Relaxed structures: amorphous Si55Ca20Zr17B8 oxide

A learned potential made each cell by melting and quenching, and DFT then relaxed it at 0 K.

A cell of the glass, with its volume free (B2Ca7O62Si20Zr6), relaxed in r2SCAN+rVV10:
97
Lattice="11.1613 0 0 0 11.1613 0 0 0 11.1613" pbc="T T T"
O 8.051 5.811 0.13
O 5.46 8.612 0.156
O 1.38 7.496 0.382
O 0.738 10.757 0.398
Zr 0.76 3.906 0.48
O 3.116 9.486 0.737
O 2.917 0.862 1.022
O 2.622 4.586 0.977
Ca 8.805 9.716 1.073
O 7.377 1.863 1.235
Si 2.094 10.601 1.248
O 11.004 5.499 1.271
Zr 4.479 4.59 1.518
O 5.773 6.135 1.539
Si 7.358 6.305 1.469
Si 0.538 6.884 1.627
O 0.564 2.536 1.919
O 7.732 7.919 1.912
O 4.711 2.604 1.952
O 10.727 8.157 2.044
Si 3.721 1.409 2.368
Ca 5.442 9.148 2.482
O 1.821 10.397 2.807
O 4.809 0.343 2.921
O 8.01 5.81 2.923
O 1.508 6.703 2.901
Zr 6.563 1.608 2.972
O 7.298 10.577 2.991
O 9.851 10.213 3.29
O 2.631 1.897 3.445
Si 1.174 2.665 3.415
O 3.771 5.373 3.378
Si 7.942 7.333 3.553
Si 10.529 8.725 3.575
O 1.341 4.237 3.743
O 6.384 3.412 3.764
Si 2.229 5.569 3.799
O 3.539 8.602 3.84
Si 8.513 10.903 4.009
O 8.407 1.359 4.068
Si 2.227 9.461 4.116
O 9.351 7.808 4.218
O 6.617 7.825 4.255
O 0.727 8.777 4.423
O 0.348 2.02 4.627
Ca 4.751 6.897 4.964
O 2.233 6.091 5.343
Si 6.543 3.778 5.356
O 2.41 10.422 5.427
O 8.446 10.328 5.515
Ca 9.554 2.617 5.6
O 8.027 4.093 5.759
O 5.366 4.873 5.846
Zr 1.55 0.952 6.129
O 5.823 2.458 6.112
O 2.704 2.614 6.172
O 10.703 0.3 6.438
Si 9.463 10.49 6.776
Zr 4.279 3.45 6.889
Si 2.441 6.563 6.881
O 3.717 7.515 6.909
O 9.815 9.012 7.285
O 1.184 7.338 7.548
O 2.704 5.094 7.696
Ca 2.764 9.449 7.706
O 2.198 0.506 7.888
O 8.599 0.108 7.96
O 9.698 2.58 7.999
O 0.145 4.58 8.104
Zr 10.788 8.053 8.687
O 4.552 2.98 8.82
Si 1.613 4.597 8.844
O 8.612 4.865 8.84
Si 9.283 1.266 8.889
Si 9.967 3.98 8.874
O 7.668 7.438 9.183
O 0.997 9.552 9.192
Ca 6.622 9.298 9.445
O 4.172 9.925 9.436
O 10.63 0.683 9.589
Ca 3.204 1.22 9.674
O 1.887 3.281 9.722
Si 8.5 6.228 9.768
O 10.087 6.642 9.826
O 8.187 1.838 9.902
B 5.23 3.012 10.027
O 1.574 5.798 9.961
O 3.252 7.52 10.115
Si 0.012 10.422 10.145
O 9.944 9.39 10.294
O 5.624 1.688 10.39
O 10.398 3.596 10.365
B 2.115 6.913 10.553
Si 4.032 8.883 10.679
O 5.294 4.05 10.845
Si 7.107 1.22 10.941
O 7.293 10.795 10.973

A cell of the glass, with its volume free (B4Ca7O63Si19Zr6), relaxed in r2SCAN+rVV10:
99
Lattice="11.2168 0 0 0 11.2168 0 0 0 11.2168" pbc="T T T"
Si 6.349 1.86 0.005
Si 10.441 8.204 0.025
O 6.918 0.346 0.125
O 11.154 9.702 0.253
O 7.497 2.916 0.525
O 10.082 3.359 0.54
Si 8.386 0.004 0.617
O 8.397 5.933 0.749
O 2.889 7.509 0.911
O 5.105 1.877 1.006
O 1.627 4.235 0.982
O 6.036 8.764 1.186
O 9.708 7.849 1.424
Si 8.863 2.787 1.453
O 9.09 1.136 1.553
B 8.87 6.763 1.616
Zr 4.857 7.221 1.551
O 8.206 10.054 1.749
O 3.354 0.071 1.855
Ca 2.092 9.601 2.01
Si 4.666 0.833 2.184
Si 6.681 9.696 2.313
Si 1.291 3.981 2.518
O 5.926 11.073 2.694
O 0.574 2.542 2.783
O 8.849 3.285 2.962
O 0.666 11.047 2.998
O 0.386 5.196 3.108
O 5.994 6.457 3.059
O 8.609 6.655 3.052
O 4.095 8.495 3.058
O 2.726 3.9 3.316
O 4.601 1.867 3.485
Ca 9.732 10.592 3.504
O 7.081 8.843 3.69
Si 0.842 1.229 3.752
Si 7.205 7.161 3.811
Si 3.366 2.687 4.169
Zr 10.392 6.228 4.254
O 1.962 8.506 4.33
O 10.5 8.467 4.252
O 2.242 1.581 4.525
Si 3.595 8.544 4.565
O 8.298 0.743 4.87
O 10.863 1.223 4.858
Zr 9.17 2.561 4.893
Si 0.594 8.461 5.235
O 3.924 9.982 5.247
Ca 6.151 1.645 5.296
O 4.11 3.293 5.447
O 9.6 4.872 5.402
O 7.577 6.975 5.363
O 4.23 7.362 5.525
O 7.511 3.367 5.62
O 0.495 6.866 5.694
Ca 7.203 9.304 6.31
O 0.603 9.666 6.302
O 5.793 5.109 6.462
Zr 7.797 5.173 6.54
O 5.776 0.009 6.614
Si 4.596 4.082 6.784
Si 4.437 10.383 6.766
Ca 10.232 0.085 6.963
O 9.665 2.327 6.986
Si 4.271 7.574 7.184
O 5.129 8.97 7.308
O 2.677 7.826 7.442
O 9.063 9.325 7.51
O 5.267 2.765 7.564
O 3.379 4.712 7.624
Ca 1.34 5.979 7.712
O 3.14 10.685 7.671
O 8.625 6.724 7.972
B 9.341 2.983 8.133
O 8.548 4.092 8.205
O 11.213 7.815 8.248
Zr 1.626 9.437 8.187
O 4.966 6.733 8.334
Si 9.587 8.014 8.337
B 5.766 2.97 8.824
O 0.156 10.745 8.932
O 9.884 2.437 9.298
O 5.943 4.242 9.281
O 6.023 1.927 9.647
Zr 4.229 5.355 9.662
O 2.381 6.266 9.761
Ca 7.642 5.644 9.971
O 9.387 8.166 10.012
O 0.945 3.528 10.061
O 2.138 8.907 10.054
Si 10.872 10.97 10.443
Si 10.887 2.651 10.536
O 3.275 3.791 10.541
O 9.24 10.979 10.499
Si 2.005 7.461 10.768
B 2.003 3.839 10.933
O 0.2 1.167 11.003
O 5.308 6.178 11.141
O 0.448 7.173 11.161

A cell of the glass, with its volume free (B2Ca8O63Si20Zr6), relaxed in r2SCAN+rVV10:
99
Lattice="11.08 0 0 0 11.08 0 0 0 11.08" pbc="T T T"
Si 10.19 2.666 0.064
O 2.055 5.768 0.223
O 7.001 6.5 0.275
Si 5.424 9.133 0.336
O 2.344 0.89 0.367
O 7.187 1.336 0.443
Si 1.933 2.465 0.447
O 4.198 10.261 0.546
O 4.463 7.85 0.917
O 0.423 2.595 0.977
O 8.937 3.171 0.966
O 6.657 9.027 1.383
Si 7.61 2.429 1.546
O 10.842 5.589 1.473
O 2.853 3.16 1.556
Si 1.294 6.167 1.578
Ca 1.843 9.771 1.745
O 6.397 3.397 2.007
O 10.696 10.382 2.022
O 1.337 7.668 2.056
Ca 8.398 10.15 2.238
Zr 7.015 7.142 2.35
O 8.488 5.631 2.356
O 2.148 5.406 2.792
O 8.015 1.549 2.864
Si 9.987 5.288 2.897
Si 2.717 3.905 2.987
B 10.639 0.105 3.087
O 10.229 3.678 3.125
O 0.37 1.224 3.182
O 8.257 8.195 3.292
Si 5.744 3.432 3.512
O 4.232 3.957 3.511
Si 0.134 2.651 3.892
O 1.672 3.229 4.03
O 5.803 6.861 4.001
O 6.818 10.582 4.045
O 2.174 9.684 4.064
O 9.682 10.989 4.091
Si 7.158 1.036 4.2
O 5.779 1.942 4.16
O 10.662 5.986 4.158
Ca 1.538 7.238 4.313
O 6.668 4.423 4.41
Si 6.015 5.735 5.148
O 10.509 2.54 5.349
Ca 7.419 8.843 5.278
Si 1.56 9.982 5.498
O 0.417 8.746 5.622
O 7.793 1.348 5.675
O 0.747 0.283 5.844
O 4.694 5.183 5.89
Zr 9.818 0.691 5.99
Ca 10.918 4.775 6.175
O 7.07 6.458 6.179
O 1.742 6.063 6.269
O 9.558 7.133 6.463
O 3.947 2.487 6.739
O 9.31 9.742 6.659
Ca 5.584 0.804 6.831
Si 10.38 8.515 6.792
O 2.536 9.901 6.806
Si 4.515 3.98 7.042
Si 8.333 6.339 7.225
O 6.473 9.759 7.226
O 8.846 4.814 7.356
Ca 2.064 1.383 7.507
O 6.063 3.72 7.486
O 0.686 3.125 7.726
Si 2.326 5.952 7.744
O 9.389 1.355 7.966
O 3.44 4.77 7.995
Zr 7.831 3.097 8.168
O 0.084 8.377 8.18
O 2.842 7.348 8.448
O 7.983 7.203 8.548
Zr 1.782 9.348 8.695
O 6.753 1.328 8.767
O 1.087 5.449 8.755
Zr 7.337 9.186 8.812
O 0.422 11.019 8.806
Si 0.845 3.882 9.109
O 3.209 10.994 9.108
Si 9.965 0.337 9.152
O 8.958 10.186 9.44
O 7.778 3.82 9.838
O 1.977 3.086 10.022
O 10.531 3.838 10.035
O 5.85 8.133 10.027
O 5.004 5.927 10.083
Si 6.276 0.944 10.245
O 6.239 10.379 10.275
O 9.904 1.241 10.511
O 4.767 1.488 10.522
B 5.988 6.732 10.477
Zr 3.326 7.04 10.526
O 2.209 8.791 10.541
Si 3.629 0.32 10.601
Ca 8.858 5.398 10.961

A cell of the glass, with its volume free (B4Ca7O65Si20Zr6), relaxed in r2SCAN+rVV10:
102
Lattice="11.2602 0 0 0 11.2602 0 0 0 11.2602" pbc="T T T"
O 6.482 2.825 0.023
O 9.997 5.088 0.035
O 5.39 0.258 0.076
O 4.115 3.968 0.201
Si 5.696 4.16 0.41
O 7.957 0.792 0.645
O 3.633 9.381 0.867
O 7.786 9.478 0.869
Si 0.614 7.415 1.313
O 0.997 1.478 1.503
Si 10.074 5.011 1.652
O 11.14 8.783 1.74
Si 8.08 10.829 1.694
O 2.172 7.435 1.789
Ca 3.074 0.105 1.995
O 6.119 4.292 1.987
O 11.203 6.127 2.124
Si 3.527 8.376 2.107
O 10.659 3.6 2.266
O 4.789 7.41 2.332
O 8.652 5.205 2.38
O 5.036 1.297 2.464
Si 0.761 2.703 2.536
O 2.075 3.569 2.635
O 9.43 10.611 2.58
O 7.025 11.132 2.919
Si 10.686 9.645 3.02
Si 7.2 4.872 3.101
B 5.946 0.761 3.243
B 5.107 6.362 3.189
O 3.515 9.465 3.325
Ca 4.187 3.22 3.445
O 6.47 6.258 3.517
O 0.633 10.619 3.461
O 4.182 5.482 3.588
Ca 1.97 5.571 3.667
O 0.36 1.955 3.954
O 2.73 0.674 4.229
O 10.215 8.634 4.206
O 7.426 3.793 4.274
Si 1.132 0.572 4.463
O 1.564 7.477 4.486
O 5.888 0.845 4.624
Ca 9.642 3.32 4.914
Zr 4.222 10.418 5.025
O 6.01 9.552 5.161
Zr 7.575 10.753 5.184
O 8.709 1.292 5.334
O 4.439 3.077 5.735
O 2.014 4.311 5.652
Si 10.197 8.671 5.85
O 0.641 0.249 5.946
Si 1.85 8.032 5.908
Ca 6.535 2.514 6.016
O 2.903 9.273 6.025
O 9.358 10.051 6.074
Si 3.422 4.102 6.42
O 9.692 4.995 6.518
O 4.307 5.506 6.48
O 0.43 8.644 6.524
O 9.309 7.552 6.559
O 4.22 0.267 6.716
Zr 10.078 0.73 6.888
O 10.62 2.532 6.911
O 7.178 0.17 7.032
O 2.472 6.955 7.003
B 3.804 6.558 7.126
Ca 0.501 4.347 7.379
Si 9.149 6.185 7.438
Ca 1.935 10.517 7.67
B 4.419 0.136 8.031
O 3.031 3.861 8.03
O 7.622 6.147 7.992
O 4.602 7.187 8.069
O 11.238 10.893 8.405
O 5.436 10.634 8.617
Si 7.15 11.104 8.628
O 8.965 0.317 8.757
O 10.132 6.285 8.792
O 3.439 0.477 8.914
O 2.869 8.97 9.226
O 6.861 1.226 9.449
O 7.467 9.67 9.413
Si 3.748 7.64 9.451
O 0.81 4.912 9.64
Zr 6.599 6.865 9.556
Si 10.253 11.059 9.648
Zr 2.735 4.248 9.975
O 3.146 6.276 10.014
Si 10.906 5.891 10.165
O 5.098 8.193 10.233
Zr 4.043 10.343 10.385
O 1.738 2.577 10.473
O 8.206 7.502 10.52
O 9.84 9.73 10.485
O 10.929 0.859 10.661
O 6.223 5.357 10.707
Si 8.361 9.088 10.652
Si 6.613 1.269 11.043
O 0.31 7.142 11.001
O 2.248 0.027 11.124
Si 1.184 1.239 11.132

A cell of the glass, with its volume free (B2Ca7O64Si20Zr7), relaxed in r2SCAN+rVV10:
100
Lattice="11.1614 0 0 0 11.1614 0 0 0 11.1614" pbc="T T T"
Zr 6.344 3.884 0.043
O 4.113 10.918 0.061
Si 4.007 7.285 0.217
O 7.535 2.329 0.313
O 2.904 8.44 0.311
Si 2.756 10.04 0.33
Si 1.969 3.249 0.503
Zr 10.579 5.235 0.511
Si 4.259 1.296 0.59
O 0.374 3.168 0.677
Si 9.968 10.194 0.725
O 2.767 1.9 0.918
O 4.622 4.163 1.033
O 8.754 9.149 1.011
O 9.348 0.523 1.083
B 3.662 4.997 1.405
O 2.361 4.558 1.454
O 0.163 9.992 1.544
O 3.983 6.368 1.622
Zr 7.377 0.943 1.777
O 5.274 1.25 1.843
O 7.013 7.38 1.834
O 9.482 4.118 1.909
O 2.559 10.41 1.934
O 10.986 6.498 1.96
O 6.871 4.526 2.226
Ca 10.601 1.936 2.503
O 6.862 10.392 2.674
Si 8.195 3.862 2.847
Si 1.238 10.104 2.934
O 8.188 2.205 3.052
Zr 5.739 6.354 3.153
Si 10.979 7.477 3.22
O 1.142 8.425 3.2
Zr 7.781 8.651 3.238
O 9.709 8.425 3.449
Ca 4.589 10.415 3.402
O 4.885 8.137 3.48
O 0.436 0.193 3.65
O 4.275 5.131 3.973
O 2.373 3.715 4.418
O 8.413 4.328 4.391
O 7.183 6.867 4.36
O 2.304 10.094 4.434
O 10.864 3.409 4.63
B 3.176 4.817 4.641
O 11.134 6.602 4.601
Ca 2.972 7.867 4.641
O 7.287 9.359 5.092
Si 1.151 3.203 5.36
Si 9.51 3.943 5.493
O 2.746 5.745 5.619
Zr 0.998 10.961 5.839
O 10.169 0.3 5.851
O 7.556 0.762 5.919
O 1.441 1.747 5.91
O 5.14 10.722 5.915
Si 6.76 10.534 6.023
Si 10.492 6.734 6.105
O 9.732 5.296 6.352
O 9.157 2.743 6.497
Ca 7.358 7.421 6.519
O 9.574 7.971 6.451
O 3.761 8.533 6.531
Si 9.015 1.105 6.637
O 1.119 4.071 6.743
Si 1.785 5.553 6.921
O 0.691 6.717 7.034
Si 4.003 10.018 7.023
O 2.724 11.008 7.072
O 7.09 9.822 7.49
O 4.417 2.24 7.886
O 0.362 10.207 7.924
Ca 2.312 2.027 8.138
O 9.016 0.675 8.174
O 2.657 5.419 8.226
Ca 9.375 9.473 8.197
O 4.755 10.011 8.504
O 8.113 6.81 8.591
Si 6.293 10.357 8.87
O 6.424 0.793 9.013
Si 5.542 2.174 8.966
O 6.496 3.464 9.189
O 0.459 1.327 9.368
Si 0.487 10.884 9.4
Si 8.491 5.771 9.749
Si 2.319 5.29 9.792
Ca 9.392 2.06 9.887
O 9.358 4.414 9.919
O 7.193 9.605 9.968
O 2.433 3.666 10.129
O 0.89 5.727 10.342
O 10.332 10.236 10.259
O 1.761 10.431 10.307
O 3.568 6.112 10.369
O 4.889 2.178 10.541
O 7.077 5.691 10.643
O 9.287 6.731 10.88
O 5.405 7.9 10.995
Zr 7.416 7.897 11.109

A cell of the glass, with its volume free (B4Ca7O65Si20Zr6), relaxed in r2SCAN+rVV10:
102
Lattice="11.0292 0 0 0 11.0292 0 0 0 11.0292" pbc="T T T"
O 3.901 6.467 0.126
O 1.682 7.965 0.297
Si 4.333 4.953 0.439
O 1.147 10.77 0.354
Si 1.859 3.962 0.542
Ca 0.009 6.523 0.903
O 5.18 8.689 0.861
O 8.889 3.294 0.986
O 1.669 2.501 1.2
Si 8.617 8.515 1.317
O 10.208 8.734 1.444
O 7.672 9.858 1.464
O 1.812 5.141 1.649
Ca 6.514 3.319 1.758
Zr 1.219 9.354 1.758
B 9.679 3.904 1.885
O 4.465 4.553 1.986
O 9.484 5.275 2.051
Si 4.445 8.622 2.32
O 3.128 9.555 2.297
O 8.109 7.414 2.423
Si 0.975 2.469 2.647
O 10.613 3.27 2.635
O 5.991 0.697 2.667
Si 6.765 10.294 2.733
O 4.128 7.14 2.767
O 0.756 0.887 2.961
O 1.164 7.472 2.952
Si 8.336 5.929 3.078
O 7.1 4.945 3.258
O 5.68 9.19 3.266
Zr 2.938 5.708 3.412
B 10.814 0.314 3.71
O 4.334 2.185 3.775
O 1.947 3.099 3.755
O 10.966 9.971 3.779
O 7.836 10.348 3.97
B 0.719 6.874 4.132
Si 5.716 1.442 4.218
O 9.833 1.025 4.295
O 7.35 1.918 4.255
O 1.115 5.615 4.375
O 9.199 6.016 4.456
Si 8.313 0.685 4.756
Si 3.218 2.899 4.756
O 3.724 4.426 5.007
O 0.085 7.658 5.09
O 5.46 0.168 5.238
O 3.261 6.964 5.249
Si 0.404 9.233 5.192
O 2.015 9.473 5.212
Ca 5.956 4.743 5.664
O 7.212 7.049 5.784
Ca 6.37 9.092 5.751
O 5.547 2.307 5.944
Si 8.553 6.187 5.921
Si 2.964 8.351 6.015
O 2.61 2.187 6.097
O 8.129 0.244 6.275
B 5.426 1.017 6.389
O 10.592 9.783 6.422
O 4.305 9.071 6.515
O 8.015 4.727 6.607
O 10.614 1.5 7.249
Ca 2.95 5.705 7.238
O 9.581 6.333 7.189
O 2.076 8.032 7.347
O 5.298 0.45 7.594
Zr 1.256 2.31 7.596
Zr 9.442 10.887 7.798
O 5.111 5.062 7.9
O 1.118 4.296 8.002
Ca 10.939 8.026 8.08
Si 8.542 5.152 8.168
Ca 3.349 10.237 8.18
O 8.59 8.974 8.369
O 8.088 0.994 8.898
O 7.441 3.942 8.902
O 9.779 4.284 8.91
O 7.748 6.396 8.901
O 1.829 0.973 9.018
O 5.122 2.695 9.042
Si 5.786 4.177 9.056
O 10.966 10.203 9.092
Si 0.342 5.11 9.253
O 2.038 6.156 9.35
Si 7.796 7.947 9.351
O 6.251 8.478 9.437
Zr 6.09 1.056 9.459
O 10.646 6.489 9.663
O 3.632 8.443 9.663
Si 0.605 0.347 10.002
Zr 8.802 2.598 10.085
O 4.869 10.604 10.098
O 10.52 1.533 10.165
Si 2.73 7.224 10.339
Si 5.033 9.01 10.339
O 0.558 4.248 10.645
O 3.23 3.972 10.732
O 5.723 4.675 10.655
O 7.019 2.025 10.948
O 8.37 7.935 10.866
